Relaxed surfaces of ZrRu2 (P63/mmc)

Miller indices refer to the conventional cell with roughly a = 5.1 Å, c = 8.5 Å. A slab's termination, or an adsorbate's site, needn't be the most stable one. Unless it was free, the lattice is the bulk crystal's, which may come from another functional.

A (10-10) slab (16 Ru and 8 Zr atoms), relaxed in r2SCAN:
24
Lattice="5.1408 0 0 0 8.5742 0 0 0 22.507" pbc="T T F"
Ru 2.57 6.431 7.468
Zr 0 4.836 7.685
Zr 0 8.026 7.685
Ru 1.196 2.144 8.397
Ru 3.945 2.144 8.397
Ru 2.57 4.3 8.918
Ru 2.57 8.561 8.918
Ru 1.269 6.431 9.737
Ru 3.872 6.431 9.737
Zr 0 0.594 10.563
Ru 2.57 2.144 10.566
Zr 0 3.693 10.563
Zr 2.57 4.881 11.944
Ru 0 6.431 11.941
Zr 2.57 7.981 11.944
Ru 1.301 2.144 12.77
Ru 3.839 2.144 12.77
Ru 0 0.013 13.589
Ru 0 4.274 13.589
Ru 1.375 6.431 14.11
Ru 3.766 6.431 14.11
Zr 2.57 0.548 14.822
Zr 2.57 3.739 14.822
Ru 0 2.144 15.039

A (10-10) slab with C added as an adsorbate (1 C, 16 Ru and 8 Zr atoms), relaxed in r2SCAN with the first 12 atoms held:
25
Lattice="5.1408 0 0 0 8.5742 0 0 0 22.507" pbc="T T F"
Ru 2.57 6.431 6.218
Zr 0 4.836 6.435
Zr 0 8.026 6.435
Ru 1.196 2.144 7.147
Ru 3.945 2.144 7.147
Ru 2.57 4.3 7.668
Ru 2.57 8.561 7.668
Ru 1.269 6.431 8.487
Ru 3.872 6.431 8.487
Zr 0 0.594 9.313
Ru 2.57 2.144 9.316
Zr 0 3.693 9.313
Zr 2.612 4.885 10.715
Ru 0.096 6.43 10.68
Zr 2.612 7.976 10.715
Ru 1.404 2.143 11.5
Ru 3.92 2.143 11.486
Ru 0.122 0.017 12.284
Ru 0.123 4.269 12.285
Ru 3.605 6.43 12.779
Ru 1.175 6.43 12.96
Zr 2.661 0.535 13.667
Zr 2.661 3.751 13.667
Ru 0.04 2.143 13.779
C 3.714 2.142 14.808

A (10-10) slab with C added as an adsorbate (1 C, 16 Ru and 8 Zr atoms), relaxed in r2SCAN with the first 12 atoms held:
25
Lattice="5.1408 0 0 0 8.5742 0 0 0 22.507" pbc="T T F"
Ru 2.57 6.431 6.218
Zr 0 4.836 6.435
Zr 0 8.026 6.435
Ru 1.196 2.144 7.147
Ru 3.945 2.144 7.147
Ru 2.57 4.3 7.668
Ru 2.57 8.561 7.668
Ru 1.269 6.431 8.487
Ru 3.872 6.431 8.487
Zr 0 0.594 9.313
Ru 2.57 2.144 9.316
Zr 0 3.693 9.313
Zr 2.57 4.885 10.678
Ru 0 6.268 10.75
Zr 2.57 7.963 10.669
Ru 1.292 2.21 11.554
Ru 3.849 2.21 11.554
Ru 0 0.015 11.868
Ru 0 4.29 12.327
Ru 1.318 6.554 13.054
Ru 3.823 6.554 13.054
Zr 2.57 0.381 13.643
Zr 2.57 3.736 13.552
C 0 8.045 13.812
Ru 0 1.558 13.872

A (10-10) slab with O added as an adsorbate (1 O, 16 Ru and 8 Zr atoms), relaxed in r2SCAN with the first 12 atoms held:
25
Lattice="5.1408 0 0 0 8.5742 0 0 0 22.507" pbc="T T F"
Ru 2.57 6.431 6.218
Zr 0 4.836 6.435
Zr 0 8.026 6.435
Ru 1.196 2.144 7.147
Ru 3.945 2.144 7.147
Ru 2.57 4.3 7.668
Ru 2.57 8.561 7.668
Ru 1.269 6.431 8.487
Ru 3.872 6.431 8.487
Zr 0 0.594 9.313
Ru 2.57 2.144 9.316
Zr 0 3.693 9.313
Zr 2.594 4.886 10.709
Ru 0.057 6.431 10.708
Zr 2.594 7.975 10.709
Ru 1.345 2.144 11.525
Ru 3.89 2.144 11.494
Ru 0.106 0.004 12.234
Ru 0.106 4.283 12.234
Ru 3.577 6.431 12.819
Ru 1.158 6.431 13.004
Zr 2.62 0.586 13.624
Zr 2.62 3.701 13.624
Ru 5.09 2.144 13.776
O 3.23 2.144 14.812

A (10-10) slab with O added as an adsorbate (1 O, 16 Ru and 8 Zr atoms), relaxed in r2SCAN with the first 12 atoms held:
25
Lattice="5.1408 0 0 0 8.5742 0 0 0 22.507" pbc="T T F"
Ru 2.57 6.431 6.218
Zr 0 4.836 6.435
Zr 0 8.026 6.435
Ru 1.196 2.144 7.147
Ru 3.945 2.144 7.147
Ru 2.57 4.3 7.668
Ru 2.57 8.561 7.668
Ru 1.269 6.431 8.487
Ru 3.872 6.431 8.487
Zr 0 0.594 9.313
Ru 2.57 2.144 9.316
Zr 0 3.693 9.313
Zr 2.57 4.876 10.71
Ru 0 6.43 10.69
Zr 2.57 7.985 10.71
Ru 1.34 2.144 11.551
Ru 3.801 2.144 11.551
Ru 0 0.005 12.281
Ru 0 4.282 12.282
Ru 1.386 6.431 12.864
Ru 3.755 6.431 12.864
Zr 2.57 0.586 13.671
Ru 0 2.144 13.713
Zr 2.57 3.701 13.671
O 2.57 2.143 14.929

A (10-10) slab (16 Ru and 8 Zr atoms), relaxed in r2SCAN with the first 12 atoms held:
24
Lattice="5.1408 0 0 0 8.5742 0 0 0 22.507" pbc="T T F"
Ru 2.57 6.431 6.218
Zr 0 4.836 6.435
Zr 0 8.026 6.435
Ru 1.196 2.144 7.147
Ru 3.945 2.144 7.147
Ru 2.57 4.3 7.668
Ru 2.57 8.561 7.668
Ru 1.269 6.431 8.487
Ru 3.872 6.431 8.487
Zr 0 0.594 9.313
Ru 2.57 2.144 9.316
Zr 0 3.693 9.313
Zr 2.619 4.887 10.681
Ru 0.095 6.431 10.726
Zr 2.619 7.974 10.681
Ru 3.971 2.144 11.402
Ru 1.384 2.144 11.599
Ru 0.165 4.297 12.208
Ru 0.165 8.564 12.208
Ru 3.627 6.431 12.822
Ru 1.189 6.431 13.016
Zr 2.772 0.528 13.557
Zr 2.772 3.759 13.557
Ru 4.726 2.144 13.836

A (10-10) slab with C added as an adsorbate (1 C, 16 Ru and 8 Zr atoms), relaxed in HSE06+D4 with the first 12 atoms held:
25
Lattice="5.1408 0 0 0 8.5742 0 0 0 22.507" pbc="T T F"
Ru 2.57 6.431 6.218
Zr 0 4.836 6.435
Zr 0 8.026 6.435
Ru 1.196 2.144 7.147
Ru 3.945 2.144 7.147
Ru 2.57 4.3 7.668
Ru 2.57 8.561 7.668
Ru 1.269 6.431 8.487
Ru 3.872 6.431 8.487
Zr 0 0.594 9.313
Ru 2.57 2.144 9.316
Zr 0 3.693 9.313
Zr 2.57 4.89 10.606
Zr 2.57 7.949 10.606
Ru 0 6.245 10.677
Ru 1.285 2.172 11.499
Ru 3.856 2.172 11.499
Ru 0 8.557 11.785
Ru 0 4.261 12.206
Ru 1.324 6.549 12.967
Ru 3.816 6.549 12.967
Zr 2.57 3.731 13.435
Zr 2.57 0.351 13.55
C 0 7.974 13.704
Ru 0 1.472 13.816

A (10-10) slab with C added as an adsorbate (1 C, 16 Ru and 8 Zr atoms), relaxed in HSE06+D4 with the first 12 atoms held:
25
Lattice="5.1408 0 0 0 8.5742 0 0 0 22.507" pbc="T T F"
Ru 2.57 6.431 6.218
Zr 0 4.836 6.435
Zr 0 8.026 6.435
Ru 1.196 2.144 7.147
Ru 3.945 2.144 7.147
Ru 2.57 4.3 7.668
Ru 2.57 8.561 7.668
Ru 1.269 6.431 8.487
Ru 3.872 6.431 8.487
Zr 0 0.594 9.313
Ru 2.57 2.144 9.316
Zr 0 3.693 9.313
Zr 2.607 4.907 10.63
Ru 0.094 6.431 10.619
Zr 2.607 7.954 10.63
Ru 3.929 2.143 11.43
Ru 1.398 2.144 11.479
Ru 0.158 4.293 12.088
Ru 0.158 8.569 12.088
Ru 3.542 6.431 12.681
Ru 1.11 6.431 12.94
Zr 2.723 0.537 13.511
Zr 2.723 3.75 13.511
Ru 0.013 2.143 13.718
C 3.749 2.143 14.746

A (10-10) slab (16 Ru and 8 Zr atoms), relaxed in HSE06+D4 with the first 12 atoms held:
24
Lattice="5.1408 0 0 0 8.5742 0 0 0 22.507" pbc="T T F"
Ru 2.57 6.431 6.218
Zr 0 4.836 6.435
Zr 0 8.026 6.435
Ru 1.196 2.144 7.147
Ru 3.945 2.144 7.147
Ru 2.57 4.3 7.668
Ru 2.57 8.561 7.668
Ru 1.269 6.431 8.487
Ru 3.872 6.431 8.487
Zr 0 0.594 9.313
Ru 2.57 2.144 9.316
Zr 0 3.693 9.313
Zr 2.616 4.909 10.614
Zr 2.616 7.952 10.614
Ru 0.122 6.431 10.679
Ru 3.974 2.144 11.345
Ru 1.369 2.144 11.554
Ru 0.141 4.306 12.049
Ru 0.141 8.555 12.049
Ru 3.551 6.431 12.716
Ru 1.139 6.431 12.993
Zr 2.765 0.565 13.442
Zr 2.765 3.722 13.442
Ru 4.586 2.144 13.855

A (10-10) slab with O added as an adsorbate (1 O, 16 Ru and 8 Zr atoms), relaxed in HSE06+D4 with the first 12 atoms held:
25
Lattice="5.1408 0 0 0 8.5742 0 0 0 22.507" pbc="T T F"
Ru 2.57 6.431 6.218
Zr 0 4.836 6.435
Zr 0 8.026 6.435
Ru 1.196 2.144 7.147
Ru 3.945 2.144 7.147
Ru 2.57 4.3 7.668
Ru 2.57 8.561 7.668
Ru 1.269 6.431 8.487
Ru 3.872 6.431 8.487
Zr 0 0.594 9.313
Ru 2.57 2.144 9.316
Zr 0 3.693 9.313
Ru 0.075 6.431 10.64
Zr 2.599 4.902 10.652
Zr 2.599 7.96 10.652
Ru 1.299 2.144 11.415
Ru 3.879 2.144 11.487
Ru 0.113 4.296 12.05
Ru 0.113 8.566 12.05
Ru 3.51 6.431 12.721
Ru 1.102 6.431 12.975
Zr 2.632 0.628 13.513
Zr 2.632 3.659 13.513
Ru 0.075 2.144 13.741
O 3.34 2.144 14.681

A (10-10) slab (24 Ru and 12 Zr atoms), relaxed in r2SCAN:
36
Lattice="5.1408 0 0 0 8.5742 0 0 0 26.959" pbc="T T F"
Ru 2.57 6.431 7.495
Zr 0 4.826 7.683
Zr 0 8.035 7.683
Ru 1.199 2.144 8.359
Ru 3.942 2.144 8.359
Ru 2.57 4.293 8.982
Ru 2.57 8.569 8.982
Ru 1.261 6.431 9.743
Ru 3.88 6.431 9.743
Ru 2.57 2.144 10.534
Zr 0 0.589 10.553
Zr 0 3.698 10.553
Ru 0 6.431 11.944
Zr 2.57 4.875 11.982
Zr 2.57 7.986 11.982
Ru 1.329 2.144 12.741
Ru 3.812 2.144 12.741
Ru 0 0 13.48
Ru 0 4.287 13.48
Ru 1.329 6.431 14.218
Ru 3.812 6.431 14.218
Zr 2.57 0.588 14.977
Ru 0 2.144 15.015
Zr 2.57 3.699 14.977
Zr 0 4.876 16.406
Ru 2.57 6.431 16.425
Zr 0 7.985 16.406
Ru 1.261 2.144 17.216
Ru 3.88 2.144 17.216
Ru 2.57 0.006 17.977
Ru 2.57 4.282 17.977
Ru 1.199 6.431 18.6
Ru 3.942 6.431 18.6
Zr 0 0.539 19.276
Zr 0 3.748 19.276
Ru 2.57 2.144 19.464

A (10-11) slab (48 Ru and 24 Zr atoms), relaxed in r2SCAN:
72
Lattice="5.1408 0 0 0 19.3224 0 0 0 26.8535" pbc="T T F"
Ru 0 3.811 7.796
Ru 0 1.405 8.006
Ru 2.57 12.904 8.109
Zr 2.57 7.677 8.206
Zr 0 17.208 8.186
Zr 2.57 2.523 8.615
Zr 0 12.105 8.768
Ru 1.293 5.464 9.119
Ru 3.848 5.464 9.119
Ru 1.306 14.953 9.118
Ru 3.835 14.953 9.118
Ru 2.57 17.147 9.549
Ru 0 7.633 9.6
Ru 1.245 0.083 9.704
Ru 3.896 0.083 9.704
Ru 1.376 9.878 9.748
Ru 3.765 9.878 9.748
Zr 0 2.935 10.303
Zr 2.57 12.518 10.532
Ru 2.57 4.409 11.048
Ru 0 14.053 11.051
Zr 2.57 7.417 11.204
Zr 0 17.069 11.164
Ru 2.57 1.76 11.331
Ru 0 11.386 11.559
Zr 0 5.681 11.841
Ru 0 8.86 11.769
Zr 2.57 15.337 11.825
Ru 2.57 18.503 11.788
Zr 0 0.589 12.414
Zr 2.57 10.164 12.593
Ru 1.235 3.285 13.061
Ru 3.906 3.285 13.061
Ru 1.312 12.961 13.153
Ru 3.829 12.961 13.153
Ru 2.57 5.558 13.427
Ru 0 15.219 13.427
Ru 1.312 17.477 13.701
Ru 3.829 17.477 13.701
Ru 1.235 7.831 13.792
Ru 3.906 7.831 13.792
Zr 2.57 0.952 14.261
Zr 0 10.527 14.44
Zr 0 5.435 15.012
Zr 2.57 15.101 15.029
Ru 0 2.256 15.084
Ru 2.57 11.935 15.065
Ru 0 19.052 15.294
Ru 2.57 9.356 15.523
Zr 2.57 3.699 15.65
Zr 0 13.369 15.69
Ru 2.57 6.707 15.805
Ru 0 16.386 15.802
Zr 2.57 17.92 16.321
Zr 0 8.181 16.55
Ru 1.376 1.238 17.105
Ru 3.765 1.238 17.105
Ru 1.245 11.033 17.149
Ru 3.896 11.033 17.149
Ru 0 3.483 17.254
Ru 2.57 13.292 17.305
Ru 1.293 5.652 17.735
Ru 3.848 5.652 17.735
Ru 1.306 15.486 17.736
Ru 3.835 15.486 17.736
Zr 0 18.333 18.085
Zr 2.57 8.593 18.239
Zr 2.57 3.439 18.648
Zr 0 13.23 18.668
Ru 2.57 17.535 18.745
Ru 0 9.711 18.847
Ru 0 7.305 19.057

A (11-20) slab (32 Ru and 16 Zr atoms), relaxed in r2SCAN:
48
Lattice="8.5742 0 0 0 8.9041 0 0 0 25.2063" pbc="T T F"
Ru 6.431 0.42 7.694
Ru 2.144 8.485 7.694
Zr 0.572 1.426 8.833
Zr 3.715 1.426 8.833
Ru 6.431 2.879 8.808
Ru 2.144 6.025 8.808
Zr 4.859 7.479 8.833
Zr 8.002 7.479 8.833
Ru 0 4.452 8.968
Ru 4.287 4.452 8.968
Ru 2.144 3.629 9.826
Ru 6.431 5.275 9.826
Ru 6.431 0.782 10.142
Ru 2.144 8.122 10.142
Ru 2.144 1.549 11.338
Zr 4.873 2.955 11.276
Zr 7.988 2.955 11.276
Zr 0.586 5.95 11.276
Zr 3.701 5.95 11.276
Ru 6.431 7.355 11.338
Ru 0 0 11.429
Ru 4.287 0 11.429
Ru 2.144 3.764 12.407
Ru 6.431 5.14 12.407
Ru 6.431 0.688 12.8
Ru 2.144 8.216 12.8
Ru 0 4.452 13.777
Ru 4.287 4.452 13.777
Zr 0.586 1.497 13.93
Zr 3.701 1.497 13.93
Ru 6.431 2.903 13.868
Ru 2.144 6.001 13.868
Zr 4.873 7.407 13.93
Zr 7.988 7.407 13.93
Ru 2.144 3.67 15.064
Ru 6.431 5.234 15.064
Ru 6.431 0.823 15.381
Ru 2.144 8.081 15.381
Ru 0 0 16.239
Ru 4.287 0 16.239
Ru 2.144 1.573 16.399
Zr 4.859 3.027 16.373
Zr 8.002 3.027 16.373
Zr 0.572 5.878 16.373
Zr 3.715 5.878 16.373
Ru 6.431 7.331 16.399
Ru 2.144 4.033 17.512
Ru 6.431 4.872 17.512

A (10-12) slab (32 Ru and 16 Zr atoms), relaxed in r2SCAN:
48
Lattice="5.1408 0 0 0 12.3613 0 0 0 27.1594" pbc="T T F"
Zr 0 3.243 7.823
Ru 1.313 0.811 7.995
Ru 3.828 0.811 7.995
Zr 2.57 10.431 8.409
Ru 0 6.582 8.682
Ru 0 8.98 9.01
Ru 2.57 2.659 9.107
Ru 0 11.596 9.385
Zr 2.57 7.312 9.542
Ru 1.241 4.745 9.913
Ru 3.9 4.745 9.913
Zr 0 1.992 10.535
Zr 2.57 0.16 10.654
Ru 1.32 9.87 10.984
Ru 3.821 9.87 10.984
Zr 0 7.177 11.365
Ru 2.57 3.185 11.593
Ru 2.57 5.763 11.985
Ru 0 11.881 12.061
Ru 2.57 8.329 12.501
Zr 0 4.252 12.641
Ru 1.336 1.567 13.094
Ru 3.805 1.567 13.094
Zr 2.57 11.218 13.531
Zr 0 9.365 13.629
Ru 1.234 6.655 14.066
Ru 3.907 6.655 14.066
Zr 2.57 3.969 14.519
Ru 0 12.253 14.659
Ru 2.57 8.702 15.098
Ru 0 2.458 15.175
Ru 0 5.036 15.567
Zr 2.57 1.045 15.795
Ru 1.25 10.713 16.175
Ru 3.89 10.713 16.175
Zr 0 8.061 16.506
Zr 2.57 6.23 16.624
Ru 1.33 3.477 17.247
Ru 3.811 3.477 17.247
Zr 0 0.91 17.617
Ru 2.57 8.986 17.774
Ru 0 5.562 18.052
Ru 2.57 11.603 18.149
Ru 2.57 1.639 18.478
Zr 0 10.152 18.751
Ru 1.257 7.411 19.165
Ru 3.884 7.411 19.165
Zr 2.57 4.978 19.336

A (0001) slab (16 Ru and 8 Zr atoms), relaxed in r2SCAN with the first 12 atoms held:
24
Lattice="5.1408 0 0 -2.5704 4.4521 0 0 0 31.568" pbc="T T F"
Ru 0 0 11.787
Zr 0 2.968 12.368
Ru 1.323 0.764 13.931
Ru 3.818 0.764 13.931
Ru 2.57 2.925 13.931
Zr 0 2.968 15.494
Ru 0 0 16.074
Zr 2.57 1.484 16.655
Ru 0 1.527 18.218
Ru -1.248 3.688 18.218
Ru 1.248 3.688 18.218
Zr 2.57 1.484 19.781
Ru 0 0 7.678
Zr 2.57 1.484 8.143
Ru 0 1.544 9.63
Ru -1.233 3.68 9.63
Ru 1.233 3.68 9.63
Zr 2.57 1.484 11.201
Ru 0 0 20.372
Zr 0 2.968 20.846
Ru 1.306 0.754 22.493
Ru 3.834 0.754 22.493
Ru 2.57 2.944 22.493
Zr 0 2.968 23.745

A (11-22) slab (40 Ru and 20 Zr atoms), relaxed in r2SCAN:
60
Lattice="8.9041 0 0 0 9.9973 0 0 0 26.0226" pbc="T T F"
Ru 1.608 5.703 7.925
Zr 5.957 6.585 8.385
Zr 7.486 1.741 8.472
Ru 3.754 4.853 8.513
Ru 0.976 0.227 8.644
Ru 8.198 4.995 8.737
Ru 8.836 7.459 8.726
Ru 5.001 9.887 8.708
Ru 4.379 2.24 8.815
Zr 1.57 2.8 8.93
Zr 2.973 7.811 8.962
Ru 7.344 9.316 9.48
Ru 5.997 4.046 9.629
Zr 1.576 5.5 10.533
Zr 2.914 0.504 10.552
Ru 8.165 3.548 10.748
Ru 5.276 8.545 10.743
Ru 3.7 3.556 10.836
Ru 4.538 6.023 10.78
Ru 0.691 8.564 10.806
Ru 8.849 1.024 10.93
Zr 5.892 1.47 11.141
Zr 7.482 6.5 11.066
Ru 2.922 7.872 11.84
Ru 1.544 2.86 11.93
Zr 5.933 4.197 12.673
Zr 7.407 9.19 12.665
Ru 0.773 7.225 12.94
Ru 3.702 2.253 13.02
Ru 0 4.71 13.011
Ru 5.202 7.167 13.003
Ru 4.452 9.709 13.011
Ru 8.131 2.196 13.082
Zr 2.971 5.224 13.349
Zr 1.497 0.231 13.357
Ru 7.36 6.56 14.092
Ru 5.983 1.549 14.183
Zr 3.012 7.95 14.881
Zr 1.422 2.921 14.956
Ru 0.055 8.396 15.093
Ru 8.213 0.857 15.217
Ru 4.366 3.398 15.242
Ru 5.204 5.865 15.186
Ru 3.628 0.875 15.28
Ru 0.739 5.873 15.275
Zr 7.328 3.92 15.49
Zr 5.99 8.917 15.471
Ru 2.907 5.374 16.393
Ru 1.56 0.105 16.542
Zr 5.931 1.609 17.061
Zr 7.335 6.621 17.093
Ru 4.525 7.181 17.207
Ru 0.068 1.961 17.296
Ru 0.706 4.426 17.286
Ru 3.903 9.531 17.315
Ru 7.928 9.193 17.378
Ru 5.15 4.568 17.509
Zr 2.947 2.836 17.638
Zr 1.418 7.679 17.551
Ru 7.296 3.717 18.097

A (10-13) slab (40 Ru and 20 Zr atoms), relaxed in r2SCAN with the first 18 atoms held:
60
Lattice="5.1408 0 0 2.5704 15.8715 0 0 0 26.8017" pbc="T T F"
Ru 3.818 13.926 11.296
Ru 6.464 13.926 11.296
Zr 2.57 0.754 11.421
Ru 5.141 4.759 12.086
Ru 2.57 8.379 12.31
Ru 5.141 11.998 12.534
Zr 5.141 0.132 13.2
Ru 1.323 2.831 13.324
Ru 3.818 2.831 13.324
Zr 2.57 5.567 13.425
Ru 5.141 14.441 13.513
Zr 5.141 7.443 13.6
Ru 3.893 10.179 13.702
Ru 6.388 10.179 13.702
Zr 2.57 12.879 13.826
Ru 2.57 1.013 14.491
Ru 5.141 4.632 14.715
Ru 2.57 8.251 14.939
Ru 2.57 15.476 7.743
Ru 2.57 3.743 7.981
Zr 5.141 7.541 8.485
Zr 2.57 13.027 8.648
Ru 3.89 10.356 8.729
Ru 6.392 10.356 8.729
Zr 5.141 15.022 8.724
Ru 2.57 6.009 8.822
Ru 1.293 1.759 8.868
Ru 3.847 1.759 8.868
Zr 5.141 4.304 9.003
Ru 2.57 8.471 9.618
Ru 5.141 12.308 9.795
Ru 2.57 15.747 10.201
Zr 2.57 3.83 10.751
Ru 1.239 6.57 10.923
Ru 3.902 6.57 10.923
Zr 5.141 9.302 11.022
Ru 5.141 2.316 11.129
Zr 2.57 11.19 11.176
Zr 5.141 12.23 15.578
Ru 3.795 14.886 15.673
Ru 6.487 14.886 15.673
Zr 5.141 1.869 15.776
Ru 2.57 10.718 15.849
Zr 2.57 3.709 16.003
Ru 1.332 6.427 16.105
Ru 3.809 6.427 16.105
Zr 5.141 9.134 16.247
Ru 2.57 0.742 17.158
Ru 2.57 13.257 17.331
Ru 5.141 4.492 17.401
Ru 3.913 11.224 17.99
Ru 6.368 11.224 17.99
Zr 2.57 8.705 18.059
Zr 5.141 13.962 18.116
Zr 5.141 0.087 18.249
Ru 5.141 6.99 18.195
Ru 1.326 2.621 18.315
Ru 3.815 2.621 18.315
Zr 2.57 5.445 18.54
Ru 5.141 9.196 19.108

A (21-30) slab (56 Ru and 28 Zr atoms), relaxed in r2SCAN:
84
Lattice="8.5742 0 0 0 13.6012 0 0 0 26.2181" pbc="T T F"
Ru 6.431 4.917 7.681
Zr 4.816 12.988 7.772
Zr 8.045 12.988 7.772
Ru 2.144 4.636 7.897
Ru 2.144 11.193 7.951
Ru 6.431 1.391 8.157
Ru 4.297 9.832 8.384
Ru 8.564 9.832 8.384
Ru 6.431 8.319 8.624
Zr 0.56 6.727 8.762
Zr 3.727 6.727 8.762
Ru 2.144 13.424 8.753
Zr 4.805 3.679 9.102
Zr 8.056 3.679 9.102
Ru 6.431 10.848 9.074
Ru 2.144 2.472 9.333
Ru 2.144 9.092 9.379
Ru 6.431 6.226 9.741
Ru 0.048 0.98 9.874
Ru 4.239 0.98 9.874
Ru 6.431 13.162 10.135
Ru 2.144 4.806 10.322
Zr 0.576 11.638 10.358
Zr 3.711 11.638 10.358
Ru 6.431 1.996 10.822
Zr 4.871 8.735 10.888
Zr 7.99 8.735 10.888
Ru 2.144 0.545 11.244
Ru 2.144 7.296 11.17
Ru 4.292 5.793 11.454
Ru 8.569 5.793 11.454
Ru 6.431 4.345 11.691
Ru 6.431 11.178 11.653
Ru 2.144 9.695 11.913
Zr 0.598 2.935 11.987
Zr 3.689 2.935 11.987
Ru 6.431 6.823 12.478
Zr 4.882 0 12.578
Zr 7.98 0 12.578
Ru 2.144 12.206 12.842
Ru 2.144 5.328 12.93
Ru 0 10.687 13.109
Ru 4.287 10.687 13.109
Ru 6.431 2.444 13.288
Ru 6.431 9.168 13.376
Zr 0.595 7.772 13.64
Zr 3.692 7.772 13.64
Ru 2.144 0.949 13.74
Zr 4.885 4.837 14.231
Zr 7.976 4.837 14.231
Ru 6.431 11.679 14.305
Ru 2.144 3.427 14.527
Ru 2.144 10.195 14.565
Ru 0.005 1.979 14.764
Ru 4.282 1.979 14.764
Ru 6.431 0.476 15.048
Ru 6.431 7.227 14.975
Zr 0.584 12.638 15.33
Zr 3.703 12.638 15.33
Ru 2.144 5.776 15.396
Ru 6.431 2.966 15.896
Zr 4.863 9.735 15.861
Zr 7.998 9.735 15.861
Ru 2.144 8.211 16.083
Ru 4.335 6.792 16.344
Ru 8.526 6.792 16.344
Ru 2.144 1.546 16.477
Ru 6.431 12.282 16.839
Ru 6.431 5.3 16.885
Zr 0.518 4.093 17.117
Zr 3.769 4.093 17.117
Ru 2.144 10.526 17.144
Zr 4.848 1.046 17.456
Zr 8.014 1.046 17.456
Ru 6.431 7.949 17.465
Ru 2.144 13.054 17.594
Ru 0.01 11.541 17.834
Ru 4.277 11.541 17.834
Ru 2.144 6.381 18.061
Ru 6.431 3.136 18.321
Ru 6.431 10.18 18.267
Zr 0.529 8.385 18.446
Zr 3.758 8.385 18.446
Ru 2.144 2.855 18.537

A (20-21) slab (40 Ru and 20 Zr atoms), relaxed in r2SCAN with the first 23 atoms held:
60
Lattice="5.1408 0 0 2.5704 17.717 0 0 0 25.4139" pbc="T T F"
Ru 2.57 11.33 10.945
Zr 5.141 7.369 11.45
Ru 1.323 0.029 11.822
Ru 3.818 0.029 11.822
Zr 2.57 2.847 11.809
Ru 2.57 8.871 11.885
Ru 2.57 15.479 12.022
Ru 5.141 4.371 12.16
Zr 5.141 10.395 12.236
Ru 3.893 13.213 12.223
Ru 6.388 13.213 12.223
Zr 2.57 5.873 12.595
Ru 5.141 1.912 13.1
Zr 5.141 15.668 13.605
Ru 1.323 8.328 13.976
Ru 3.818 8.328 13.976
Zr 2.57 11.146 13.964
Ru 2.57 17.17 14.04
Ru 5.141 6.062 14.177
Ru 5.141 12.67 14.315
Zr 2.57 0.977 14.39
Ru 1.323 3.795 14.378
Ru 3.818 3.795 14.378
Ru 1.197 1.185 7.623
Ru 3.944 1.185 7.623
Zr 5.141 3.947 7.676
Ru 5.141 10.589 7.747
Ru 2.57 5.506 7.85
Ru 3.814 14.331 7.927
Ru 6.467 14.331 7.927
Ru 5.141 16.549 7.917
Zr 2.57 11.495 8.137
Zr 5.141 7.13 8.355
Ru 2.57 3.034 8.884
Zr 2.57 16.731 9.089
Ru 3.898 9.413 9.64
Ru 6.384 9.413 9.64
Zr 5.141 12.341 9.648
Ru 2.57 0.581 9.724
Ru 2.57 7.208 9.854
Ru 1.246 4.958 10.017
Ru 3.894 4.958 10.017
Ru 2.57 13.79 10.018
Zr 5.141 2.025 10.095
Zr 5.141 15.321 10.422
Zr 2.57 14.155 14.62
Ru 5.141 10.206 15.216
Zr 2.57 6.333 15.698
Zr 5.141 1.711 16.043
Ru 5.141 7.614 16.236
Ru 5.141 14.396 16.198
Ru 3.869 16.609 16.163
Ru 6.412 16.609 16.163
Ru 2.57 3.487 16.529
Zr 2.57 9.444 16.452
Ru 3.808 12.135 16.479
Ru 6.474 12.135 16.479
Zr 5.141 4.921 16.746
Ru 2.57 1.051 16.959
Zr 2.57 14.67 17.528

A (11-21) slab (40 Ru and 20 Zr atoms), relaxed in r2SCAN with the first 22 atoms held:
60
Lattice="8.9041 0 0 4.4521 8.9512 0 0 0 27.144" pbc="T T F"
Zr 10.388 3.925 11.36
Ru 5.216 0.935 11.845
Ru 0.764 0.957 11.773
Ru 5.98 5.422 11.809
Zr 10.388 6.919 12.258
Ru 4.452 7.475 12.424
Zr 7.42 8.031 12.591
Ru 7.377 0.577 13.04
Ru 8.14 5.064 13.004
Ru 3.688 5.042 13.076
Zr 2.968 2.074 13.489
Ru 8.904 2.63 13.655
Zr 5.936 3.186 13.822
Ru 5.216 0.219 14.235
Ru 0.764 0.197 14.307
Ru 10.432 4.684 14.271
Zr 5.936 6.181 14.72
Ru 8.904 6.737 14.886
Zr 11.872 7.293 15.053
Ru 3.688 4.325 15.466
Ru 8.14 4.304 15.538
Ru 7.377 8.79 15.502
Ru 4.768 8.78 7.821
Zr 3.228 0.323 7.979
Ru 7.795 6.611 8.233
Ru 3.81 6.529 8.28
Ru 7.413 1.94 8.352
Zr 2.944 3.492 8.712
Ru 8.929 4 8.939
Zr 5.95 4.682 8.98
Ru 10.378 6.097 9.106
Ru 5.204 1.792 9.226
Ru 0.866 1.698 9.261
Zr 5.914 7.606 9.889
Zr 11.789 8.666 9.904
Ru 8.983 8.132 10.087
Ru 2.949 1.265 10.624
Ru 3.602 5.745 10.571
Ru 8.232 5.759 10.642
Zr 7.41 2.722 11.008
Ru 4.438 3.356 11.23
Zr 7.448 1.351 15.927
Ru 4.488 1.902 16.016
Zr 1.503 2.51 16.279
Ru 5.949 3.979 16.668
Ru 5.104 8.449 16.672
Ru 9.733 8.363 16.718
Zr 10.498 5.513 17.304
Ru 4.36 6.065 17.256
Zr 7.454 6.659 17.501
Ru 8.032 3.724 18.039
Ru 3.707 3.45 18.051
Ru 11.838 8.045 18.096
Zr 2.917 0.628 18.391
Ru 8.762 1.275 18.354
Zr 5.934 1.631 18.596
Ru 10.35 3.253 18.845
Ru 5.564 7.655 19.04
Ru 9.358 8.153 19.141
Zr 5.625 4.847 19.258
